Relaxed structures from a DFT study of an O vacancy near the interface of amorphous HfO2 on amorphous InGaZnO4

They can include metastable forms and reference structures, such as a clean host or a free molecule. Learned potentials proposed many of the starting structures, and made any amorphous part.

A periodic cell (Ga20Hf40In20O159Zn20, charge +2), relaxed in r2SCAN:
259
Lattice="11 0 0 0 11 0 0 0 26.3517" pbc="T T T"
O 7.883 1.049 0.031
O 5.993 8.437 0.036
In 1.664 9.371 0.21
O 4.279 5.782 0.44
O 5.177 0.11 0.453
Ga 0.875 4.345 0.746
O 3.373 8.328 0.695
O 10.329 5.594 0.824
In 9.497 2.186 0.928
Zn 5.245 2.05 1.019
O 0.169 8.003 1.085
Zn 6.986 7.558 1.533
O 7.591 9.779 1.505
O 7.171 5.459 1.672
In 4.822 9.602 1.83
O 0.734 10.337 1.842
In 9.677 9.612 1.865
In 1.887 1.072 1.964
O 0.768 2.877 2.027
O 1.811 5.409 1.991
Zn 7.262 0.599 2.082
O 3.675 2.175 2.221
Ga 8.98 5.536 2.237
O 6.657 2.44 2.346
In 3.608 6.638 2.283
O 8.788 7.49 2.283
Ga 0.624 6.821 2.445
O 9.256 0.837 2.626
O 9.221 3.678 2.655
Zn 6.177 4.233 2.845
O 5.366 7.776 2.753
Zn 2.943 3.789 2.921
O 3.195 10.471 2.858
O 1.948 7.859 3.137
O 4.508 4.901 3.448
O 5.846 10.884 3.403
O 10.445 5.961 3.612
Ga 1.59 9.644 3.592
Zn 4.232 0.956 3.747
In 0.102 3.892 3.819
Zn 8.125 2.493 3.878
O 10.341 9.323 3.923
O 1.219 0.64 4.112
O 7.681 6.005 4.52
In 9.132 7.631 4.514
In 10.188 0.407 4.612
O 2 4.047 4.604
In 5.813 7.212 4.732
O 3.688 6.854 4.907
Ga 6.835 10.407 4.853
O 7.305 8.682 4.976
O 6.753 3.289 5.055
O 8.165 0.715 5.225
O 10.197 2.66 5.205
O 3.733 1.747 5.419
O 2.063 9.453 5.448
In 3.668 4.84 5.56
Ga 7.268 4.835 5.888
In 2.023 0.631 6.114
Zn 5.418 2.185 6.101
Ga 3.011 8.027 6.114
O 5.981 0.103 6.348
O 5.645 5.643 6.305
O 9.928 7.534 6.471
O 10.96 10.762 6.508
O 4.766 8.479 6.715
Zn 0.403 8.815 6.769
Ga 10.639 3.067 6.955
Ga 7.741 0.997 7.093
O 0.087 4.781 7.423
O 8.341 4.904 7.394
O 1.842 7.436 7.391
Ga 4.885 10.146 7.486
O 1.001 1.935 7.632
O 3.309 4.51 7.588
Ga 9.771 6.108 7.574
O 6.465 2.259 7.729
Zn 5.559 6.977 7.734
O 3.153 10.733 7.729
O 9.197 2.178 7.776
Zn 1.759 5.617 8.079
O 8.464 10.614 8.078
In 10.408 0.406 8.459
O 7.214 7.263 8.685
O 0.614 9.547 8.836
In 7.811 3.473 8.935
O 5.754 10.401 9.069
Zn 2.031 2.269 9.187
In 7.587 9.184 9.244
Ga 4.207 4.528 9.282
O 4.545 6.431 9.282
O 10.286 6.67 9.321
Ga 2.396 9.989 9.271
Zn 5.516 1.391 9.45
O 3.943 2.67 9.565
O 3.663 8.89 10.016
O 6.117 4.46 10.072
O 2.431 5.385 10.128
Ga 10.921 8.327 10.051
O 2.172 0.454 10.315
O 7.194 1.956 10.292
O 10.105 0.932 10.439
O 9.074 3.947 10.574
In 6.362 6.588 10.556
Ga 3.188 7.126 10.561
O 9.303 9.031 10.598
Ga 9.678 5.672 10.763
O 1.359 2.745 10.981
O 1.41 7.895 11.068
O 6.54 8.769 11.097
Ga 4.963 9.834 11.082
O 5.093 0.663 11.336
In 8.307 0.624 11.357
Zn 0.659 0.584 11.576
In 3.41 1.822 11.579
O 8.222 6.393 11.613
Zn 6.754 3.314 11.723
Ga 1.747 4.402 11.651
O 0.028 5.195 11.922
O 4.591 6.715 11.913
O 3.533 3.896 12.169
In 9.895 3.204 12.42
In 8.597 8.414 12.522
O 0.317 9.949 12.611
O 4.286 9.39 12.772
O 7.924 2.142 12.911
Ga 4.519 5.19 12.91
Ga 1.079 8.307 12.939
O 8.149 10.487 13.051
O 10.78 1.544 13.234
O 6.225 4.469 13.253
O 2.672 1.025 13.355
O 2.052 6.669 13.424
O 10.419 7.466 13.368
Zn 5.552 8.227 13.5
O 1.21 3.897 13.608
Zn 7.817 5.748 13.669
O 7.246 7.566 13.808
Zn 10.206 10.707 13.933
O 9.419 4.563 14.012
Hf 0.262 5.712 14.11
Zn 3.331 10.323 14.089
Hf 1.433 2.11 14.472
Hf 7.421 0.979 14.625
O 1.933 8.837 14.701
O 4.291 5.467 14.76
O 5.643 2.268 15.164
Hf 3.057 7.118 15.233
O 4.784 8.191 15.367
O 8.929 10.878 15.434
Hf 5.689 4.222 15.469
O 0.627 0.314 15.564
O 8.418 2.365 15.747
O 7.37 5.241 15.725
O 6.035 10.829 15.667
O 1.681 5.657 15.798
O 2.876 2.599 15.894
O 0.079 2.815 15.94
O 10.235 5.995 15.926
O 3.299 10.735 16.013
Hf 9.301 4.23 16.208
Hf 4.505 1.204 16.547
Hf 9.973 1.169 16.595
O 7.632 7.893 16.632
Hf 1.418 9.729 16.594
Hf 5.976 9.085 16.796
O 10.889 8.306 17.007
O 2.496 7.808 17.126
Hf 0.657 6.432 17.399
Hf 1.75 3.317 17.516
O 5.544 4.436 17.496
Hf 6.985 6.224 17.648
O 10.871 4.274 17.74
Hf 9.07 8.796 17.927
O 10.234 10.604 17.866
O 8.379 4.687 17.973
O 5.321 7.411 17.959
O 5.948 1.429 18.051
O 7.465 10.009 18.178
O 9.297 1.975 18.349
O 3.512 2.207 18.278
O 2.154 10.214 18.345
O 4.858 9.959 18.38
O 2.117 5.15 18.534
O 1.037 1.825 18.573
O 8.127 7.232 18.991
Hf 3.528 8.427 18.987
Hf 5.373 3.1 19.162
O 10.628 6.226 19.211
Hf 9.692 3.797 19.377
Hf 2.578 0.801 19.619
Hf 6.217 10.969 19.608
Hf 9.793 0.472 19.697
O 1.653 7.799 19.657
O 9.931 8.968 19.852
O 7.116 3.199 20.081
Hf 1.326 5.775 20.331
O 4.806 1.364 20.396
O 8.046 0.074 20.613
O 0.628 0.186 20.61
O 0.45 4.012 20.626
O 4.173 7.457 20.625
O 3.074 9.923 20.569
O 4.406 4.081 20.671
Hf 9.273 6.982 20.656
O 9.792 2.173 20.814
O 8.869 5.015 20.76
Hf 0.818 9.13 20.999
O 2.395 2.071 21.269
O 5.957 9.816 21.354
O 0.076 7.125 21.686
Hf 0.501 2.267 21.865
Hf 7.552 3.906 21.935
Hf 4.408 5.799 21.851
O 7.994 7.837 21.919
O 6.377 5.535 22.026
O 2.323 5.894 22.056
Hf 4.196 2.35 22.312
Hf 4.132 9.292 22.297
Hf 7.909 9.826 22.337
O 10.053 9.675 22.431
O 2.053 8.708 22.554
O 4.104 0.268 22.808
O 6.19 2.611 22.87
O 4.047 4.276 23.241
O 4.959 7.484 23.169
O 8.761 2.816 23.28
O 8.477 5.352 23.271
O 0.668 0.826 23.422
O 0.474 3.404 23.516
Hf 1.368 7.03 23.491
Hf 7.094 6.841 23.598
O 8.492 0.152 23.922
O 7.175 8.889 24.019
O 3.259 2.095 24.247
Hf 10.369 10.466 24.328
Hf 9.748 4.253 24.376
O 6.107 0.366 24.539
O 10.845 6.081 24.492
O 3.835 9.343 24.533
Hf 7.311 2.019 24.585
O 2.811 6.413 24.689
O 5.753 5.811 24.842
O 0.544 8.656 24.836
Hf 4.123 0.289 24.904
Hf 1.242 2.026 25.028
Hf 4.023 4.353 25.248
Hf 4.436 7.46 25.388
O 8.204 6.694 25.459
O 5.528 3.04 25.715
O 8.25 3.605 25.676
Hf 7.241 10.053 25.766
O 10.783 0.781 25.862
Hf 10.024 7.31 25.883
O 9.269 9.335 25.859
O 10.776 3.286 25.963
O 2.27 3.684 26.032
O 2.376 0.452 26.139
Zn 6.998 5.031 26.155

A periodic cell (Ga20Hf40In20O159Zn20), relaxed in r2SCAN:
259
Lattice="11 0 0 0 11 0 0 0 26.3517" pbc="T T T"
O 5.986 8.437 0.027
In 1.575 9.518 0.141
O 5.272 0.095 0.417
O 4.27 5.813 0.422
O 3.299 8.402 0.621
O 10.242 5.511 0.745
Ga 0.801 4.29 0.763
Zn 5.241 2.037 1.005
In 8.998 2.476 1.066
O 0.154 8.032 1.056
O 7.652 9.84 1.454
Zn 6.978 7.635 1.566
O 7.157 5.494 1.727
In 4.753 9.626 1.781
O 1.785 5.495 1.888
In 9.71 9.659 1.854
O 0.765 10.359 1.906
In 1.908 1.12 2.025
O 6.866 2.494 2.05
Zn 7.26 0.564 2.205
O 0.959 3.001 2.164
O 8.792 7.549 2.241
O 3.759 2.186 2.262
Ga 8.967 5.63 2.289
In 3.628 6.62 2.298
Ga 0.681 6.903 2.43
O 9.219 0.945 2.694
O 5.347 7.835 2.739
O 9.243 3.8 2.769
Zn 2.914 3.798 2.919
Zn 6.237 4.155 2.908
O 3.223 10.512 2.892
O 2.01 7.903 3.137
O 4.529 4.883 3.395
O 5.86 10.922 3.434
O 10.483 6.069 3.589
Ga 1.635 9.673 3.616
Zn 4.239 0.971 3.806
In 0.135 4.004 3.897
O 10.345 9.348 3.916
O 1.242 0.668 4.148
Zn 8.342 2.501 4.082
O 7.735 6.049 4.484
In 9.165 7.682 4.544
In 10.218 0.387 4.648
O 2.029 4.143 4.63
In 5.833 7.246 4.722
O 6.763 3.333 4.92
O 3.72 6.844 4.902
Ga 6.84 10.437 4.902
O 7.323 8.714 4.962
O 10.184 2.703 5.219
O 8.191 0.721 5.288
O 3.727 1.799 5.445
O 2.09 9.462 5.464
In 3.749 4.813 5.563
Ga 7.315 4.856 5.836
Zn 5.421 2.23 6.113
Ga 3.036 8.019 6.109
In 2.037 0.657 6.16
O 5.705 5.66 6.285
O 5.973 0.127 6.38
O 9.952 7.573 6.496
O 10.987 10.777 6.547
O 4.792 8.482 6.716
Zn 0.439 8.834 6.818
Ga 10.633 3.092 6.991
Ga 7.753 1.008 7.147
O 0.112 4.812 7.398
O 8.378 4.901 7.351
O 1.877 7.457 7.41
Ga 4.894 10.14 7.513
O 3.352 4.524 7.603
Ga 9.784 6.13 7.58
O 1.001 1.964 7.663
O 6.482 2.306 7.709
Zn 5.599 6.976 7.736
O 9.207 2.193 7.813
O 3.168 10.745 7.76
Zn 1.792 5.62 8.05
O 8.49 10.619 8.105
In 10.418 0.435 8.514
O 7.26 7.253 8.695
In 7.803 3.523 8.935
O 0.625 9.56 8.874
O 5.77 10.406 9.097
Zn 2.032 2.284 9.219
Ga 4.221 4.533 9.299
O 4.573 6.451 9.29
O 10.322 6.667 9.329
In 7.623 9.177 9.273
Ga 2.411 9.993 9.293
Zn 5.519 1.401 9.448
O 3.947 2.661 9.586
O 3.682 8.896 10.032
O 6.105 4.465 10.109
Ga 10.947 8.315 10.071
O 2.471 5.375 10.152
O 7.191 1.985 10.278
O 2.181 0.45 10.353
O 10.075 0.964 10.514
O 9.123 3.948 10.538
In 6.388 6.581 10.562
Ga 3.215 7.126 10.565
O 9.334 9.008 10.642
Ga 9.714 5.666 10.766
O 1.346 2.739 11.016
O 1.441 7.885 11.089
O 6.557 8.746 11.124
Ga 4.994 9.838 11.081
In 8.217 0.551 11.331
O 5.142 0.666 11.372
Zn 0.65 0.549 11.59
In 3.432 1.799 11.594
O 8.249 6.364 11.63
Zn 6.72 3.264 11.739
Ga 1.772 4.396 11.663
O 0.056 5.186 11.935
O 4.611 6.707 11.941
O 3.552 3.867 12.189
In 9.899 3.126 12.342
In 8.609 8.383 12.549
O 0.349 9.935 12.65
O 4.308 9.38 12.768
O 7.908 2.094 12.911
Ga 4.538 5.167 12.909
Ga 1.095 8.283 12.948
O 8.171 10.458 13.098
O 10.785 1.525 13.278
O 6.234 4.433 13.274
O 2.695 1.006 13.376
O 2.064 6.636 13.437
O 10.44 7.446 13.393
Zn 5.556 8.174 13.464
O 1.253 3.884 13.623
Zn 7.843 5.701 13.639
O 7.248 7.515 13.816
Zn 10.177 10.687 13.924
O 9.441 4.505 13.998
Hf 0.263 5.675 14.1
Zn 3.352 10.299 14.081
Hf 1.434 2.095 14.457
Hf 7.435 0.946 14.627
O 1.958 8.805 14.7
O 4.295 5.427 14.768
O 5.652 2.238 15.165
Hf 3.064 7.071 15.229
O 4.784 8.155 15.346
Hf 5.703 4.19 15.458
O 8.936 10.854 15.474
O 0.633 0.29 15.597
O 7.38 5.212 15.719
O 6.031 10.805 15.661
O 8.431 2.34 15.755
O 1.679 5.621 15.81
O 2.889 2.574 15.889
O 0.097 2.796 15.94
O 10.232 5.981 15.917
O 3.313 10.7 16.009
Hf 9.306 4.207 16.189
Hf 4.497 1.187 16.536
Hf 9.987 1.154 16.61
O 7.623 7.875 16.614
Hf 1.439 9.699 16.566
Hf 5.961 9.057 16.773
O 10.887 8.302 17.001
O 2.5 7.775 17.119
Hf 0.649 6.416 17.392
Hf 1.748 3.302 17.492
O 5.547 4.412 17.492
Hf 6.984 6.202 17.629
O 10.875 4.262 17.717
O 5.315 7.383 17.938
Hf 9.056 8.791 17.909
O 10.177 10.604 17.905
O 5.935 1.409 18.044
O 8.383 4.675 17.961
O 7.427 9.975 18.167
O 3.494 2.184 18.269
O 2.139 10.192 18.331
O 9.303 1.991 18.364
O 4.836 9.928 18.365
O 1.019 1.81 18.548
O 2.121 5.125 18.517
O 8.121 7.21 18.97
Hf 3.515 8.39 18.966
Hf 5.351 3.083 19.159
O 10.616 6.165 19.201
Hf 9.7 3.821 19.365
Hf 2.545 0.781 19.605
O 1.623 7.769 19.616
Hf 6.188 10.944 19.582
Hf 9.771 0.496 19.714
O 9.928 8.9 19.816
O 7.082 3.179 20.08
Hf 1.347 5.763 20.316
O 4.765 1.334 20.372
O 8.023 0.044 20.591
O 0.607 0.161 20.579
O 0.445 4.014 20.618
Hf 9.279 6.966 20.633
O 4.133 7.356 20.563
O 3.053 9.886 20.557
O 4.366 4.046 20.669
O 8.84 5.005 20.75
O 9.752 2.199 20.852
Hf 0.796 9.105 20.977
O 2.349 2.054 21.251
O 5.927 9.772 21.32
O 0.082 7.065 21.665
Hf 0.469 2.305 21.893
Hf 7.566 3.864 21.939
Hf 4.393 5.772 21.857
O 7.976 7.774 21.901
O 6.361 5.478 22.035
O 2.314 5.837 22.053
Hf 4.15 2.341 22.281
Hf 4.1 9.296 22.298
O 10.079 9.567 22.326
Hf 7.863 9.767 22.295
O 2.037 8.664 22.535
O 4.109 0.263 22.778
O 6.148 2.599 22.812
O 4.91 7.473 23.137
O 4.014 4.244 23.249
O 8.475 5.292 23.287
O 0.553 0.832 23.364
O 8.692 2.79 23.378
Hf 1.339 6.974 23.481
O 0.392 3.39 23.575
Hf 7.078 6.799 23.583
O 8.498 0.021 23.825
O 7.095 8.85 23.975
O 3.123 2.026 24.155
Hf 10.351 10.337 24.226
O 6.112 0.353 24.469
Hf 9.707 4.223 24.482
O 10.834 6.011 24.494
O 3.82 9.383 24.508
Hf 7.179 2.074 24.607
O 2.816 6.376 24.666
O 5.713 5.814 24.825
O 0.52 8.539 24.778
Hf 4.141 0.328 24.89
Hf 1.204 1.9 25.047
Hf 3.929 4.397 25.247
O 8.188 6.684 25.416
Hf 4.404 7.504 25.38
O 5.381 2.94 25.614
O 8.107 3.677 25.745
Hf 7.258 10.062 25.715
O 0.124 0.316 25.803
O 9.235 9.26 25.766
Hf 10.018 7.286 25.872
O 2.164 3.685 25.972
O 10.654 3.019 26.079
O 2.543 0.575 26.25
O 7.971 1.03 26.213
Zn 6.943 5.198 26.21

A periodic cell (Ga20Hf40In20O159Zn20, charge +2), relaxed in HSE06:
259
Lattice="11 0 0 0 11 0 0 0 26.3517" pbc="T T T"
O 7.882 1.052 0.028
O 5.994 8.449 0.038
In 1.652 9.375 0.219
O 4.274 5.798 0.43
O 5.171 0.111 0.461
O 3.365 8.343 0.68
Ga 0.878 4.341 0.75
O 10.34 5.601 0.814
In 9.481 2.177 0.921
Zn 5.24 2.05 1.023
O 0.147 8.015 1.09
Zn 6.987 7.555 1.534
O 7.631 9.775 1.484
O 7.179 5.453 1.669
In 4.812 9.598 1.817
O 0.733 10.337 1.849
In 9.684 9.598 1.88
In 1.888 1.066 1.974
O 1.815 5.426 1.972
Zn 7.263 0.585 2.078
O 0.822 2.894 2.051
O 3.669 2.163 2.229
Ga 8.99 5.529 2.22
In 3.605 6.64 2.265
O 8.784 7.476 2.298
O 6.65 2.432 2.358
Ga 0.62 6.819 2.434
O 9.254 0.852 2.631
O 9.239 3.674 2.637
O 5.354 7.776 2.74
Zn 6.177 4.234 2.846
O 3.197 10.464 2.847
Zn 2.934 3.785 2.918
O 1.946 7.859 3.115
O 4.499 4.909 3.438
O 5.857 10.859 3.398
O 10.451 5.949 3.599
Ga 1.609 9.64 3.586
Zn 4.242 0.94 3.74
In 0.105 3.891 3.822
Zn 8.135 2.487 3.867
O 10.307 9.316 3.925
O 1.215 0.617 4.115
O 7.673 5.995 4.528
In 9.118 7.615 4.512
In 10.19 0.391 4.611
O 2.001 4.066 4.604
In 5.814 7.198 4.709
O 3.699 6.875 4.9
Ga 6.839 10.391 4.855
O 7.29 8.662 4.965
O 6.766 3.279 5.063
O 8.174 0.687 5.233
O 10.213 2.652 5.197
O 3.742 1.694 5.427
O 2.062 9.444 5.436
In 3.651 4.878 5.546
Ga 7.257 4.829 5.895
In 2.025 0.608 6.111
Zn 5.428 2.166 6.1
Ga 3.018 8.035 6.113
O 5.992 0.085 6.349
O 5.639 5.649 6.287
O 9.922 7.497 6.457
O 10.961 10.744 6.503
O 4.756 8.48 6.727
Zn 0.396 8.788 6.754
Ga 10.644 3.039 6.951
Ga 7.746 0.977 7.095
O 0.077 4.754 7.423
O 8.325 4.891 7.406
O 1.836 7.415 7.357
Ga 4.885 10.144 7.487
O 1.003 1.91 7.621
O 3.322 4.522 7.567
Ga 9.766 6.08 7.571
O 6.479 2.237 7.733
Zn 5.552 6.974 7.729
O 3.147 10.709 7.724
O 9.202 2.162 7.776
Zn 1.756 5.601 8.063
O 8.462 10.596 8.084
In 10.403 0.375 8.444
O 7.194 7.277 8.694
O 0.615 9.522 8.832
In 7.814 3.449 8.938
O 5.752 10.393 9.066
Zn 2.037 2.242 9.178
Ga 4.205 4.529 9.27
O 4.541 6.423 9.282
O 10.268 6.639 9.322
In 7.58 9.183 9.255
Ga 2.391 9.98 9.27
Zn 5.519 1.386 9.461
O 3.943 2.68 9.56
Ga 10.918 8.297 10.036
O 3.649 8.885 10.031
O 6.125 4.464 10.059
O 2.429 5.381 10.125
O 2.17 0.449 10.303
O 7.194 1.951 10.305
O 10.108 0.889 10.415
In 6.354 6.589 10.547
O 9.041 3.932 10.617
Ga 3.19 7.116 10.563
O 9.305 8.995 10.587
Ga 9.656 5.657 10.772
O 1.374 2.737 10.975
O 1.402 7.881 11.061
O 6.534 8.769 11.091
Ga 4.958 9.83 11.082
O 5.058 0.66 11.321
In 8.336 0.664 11.374
Zn 0.658 0.586 11.566
In 3.399 1.831 11.572
Ga 1.74 4.395 11.639
O 8.204 6.389 11.61
Zn 6.785 3.35 11.715
O 0.019 5.182 11.919
O 4.589 6.7 11.902
O 3.516 3.895 12.184
In 9.89 3.231 12.47
In 8.6 8.42 12.502
O 0.335 9.956 12.619
O 4.304 9.398 12.779
O 7.931 2.157 12.923
Ga 4.513 5.186 12.91
Ga 1.071 8.307 12.925
O 8.169 10.5 13.034
O 10.777 1.558 13.227
O 2.665 1.043 13.348
O 6.22 4.48 13.263
O 2.046 6.68 13.425
O 10.416 7.469 13.352
Zn 5.574 8.257 13.524
O 1.188 3.901 13.616
Zn 7.806 5.773 13.684
O 7.272 7.6 13.805
Zn 10.21 10.716 13.931
O 9.416 4.586 14.028
Hf 0.266 5.727 14.111
Zn 3.318 10.337 14.07
Hf 1.426 2.113 14.475
Hf 7.423 0.992 14.634
O 1.938 8.84 14.697
O 4.29 5.471 14.758
O 5.646 2.28 15.184
Hf 3.061 7.129 15.226
O 4.793 8.188 15.375
O 8.924 10.898 15.431
Hf 5.69 4.235 15.474
O 0.616 0.315 15.575
O 7.369 5.249 15.737
O 6.035 10.84 15.673
O 8.424 2.376 15.753
O 1.682 5.686 15.794
O 2.866 2.6 15.899
O 0.08 2.814 15.947
O 10.245 6.006 15.929
O 3.299 10.745 16.003
Hf 9.306 4.243 16.214
Hf 4.508 1.206 16.552
Hf 9.967 1.176 16.601
O 7.635 7.898 16.648
Hf 1.445 9.73 16.584
Hf 5.979 9.089 16.81
O 10.896 8.323 17.027
O 2.504 7.822 17.122
Hf 0.663 6.441 17.402
Hf 1.751 3.318 17.521
O 5.549 4.446 17.501
O 10.886 4.29 17.727
Hf 6.99 6.229 17.659
Hf 9.071 8.803 17.94
O 10.183 10.622 17.886
O 8.394 4.703 17.976
O 5.331 7.423 17.967
O 5.941 1.431 18.061
O 7.445 9.997 18.188
O 3.512 2.21 18.276
O 2.154 10.222 18.345
O 9.318 2.009 18.355
O 4.851 9.966 18.381
O 2.118 5.16 18.529
O 1.044 1.837 18.587
O 8.136 7.235 18.999
Hf 3.528 8.434 18.994
Hf 5.363 3.104 19.17
O 10.632 6.206 19.222
Hf 9.72 3.828 19.379
Hf 2.575 0.805 19.624
O 1.651 7.799 19.649
Hf 6.213 10.971 19.609
Hf 9.791 0.507 19.706
O 9.94 8.953 19.859
O 7.094 3.202 20.095
Hf 1.339 5.786 20.332
O 4.794 1.367 20.395
O 8.05 0.075 20.609
O 0.622 0.192 20.611
O 0.468 4.021 20.632
O 4.164 7.454 20.627
O 3.07 9.922 20.568
O 4.402 4.088 20.674
Hf 9.281 6.984 20.658
O 9.797 2.202 20.821
O 8.869 5.017 20.763
Hf 0.815 9.133 20.996
O 2.396 2.067 21.279
O 5.961 9.819 21.353
O 0.089 7.129 21.683
Hf 0.506 2.278 21.873
Hf 7.553 3.907 21.937
Hf 4.41 5.799 21.863
O 8.007 7.837 21.927
O 6.379 5.538 22.03
O 2.327 5.897 22.06
Hf 4.197 2.345 22.317
Hf 4.133 9.292 22.296
Hf 7.909 9.824 22.335
O 10.053 9.677 22.433
O 2.052 8.711 22.549
O 4.112 0.266 22.812
O 6.19 2.614 22.877
O 4.047 4.27 23.242
O 4.963 7.487 23.163
O 8.752 2.821 23.292
O 8.476 5.345 23.274
O 0.66 0.836 23.424
O 0.462 3.402 23.53
Hf 1.374 7.035 23.489
Hf 7.098 6.84 23.594
O 8.485 0.146 23.921
O 7.167 8.89 24.011
O 3.252 2.083 24.248
Hf 10.366 10.467 24.325
Hf 9.743 4.255 24.388
O 10.849 6.086 24.485
O 3.844 9.343 24.518
O 6.104 0.374 24.553
Hf 7.301 2.025 24.589
O 2.823 6.416 24.679
O 5.751 5.824 24.841
O 0.556 8.66 24.844
Hf 4.121 0.285 24.906
Hf 1.24 2.022 25.033
Hf 4.014 4.372 25.245
Hf 4.439 7.473 25.382
O 8.213 6.692 25.451
O 5.517 3.061 25.727
O 8.248 3.602 25.679
O 9.272 9.326 25.827
Hf 7.253 10.052 25.756
O 10.781 0.776 25.859
Hf 10.027 7.316 25.873
O 10.77 3.275 25.984
O 2.262 3.691 26.02
O 2.369 0.443 26.142
Zn 6.992 5.029 26.151
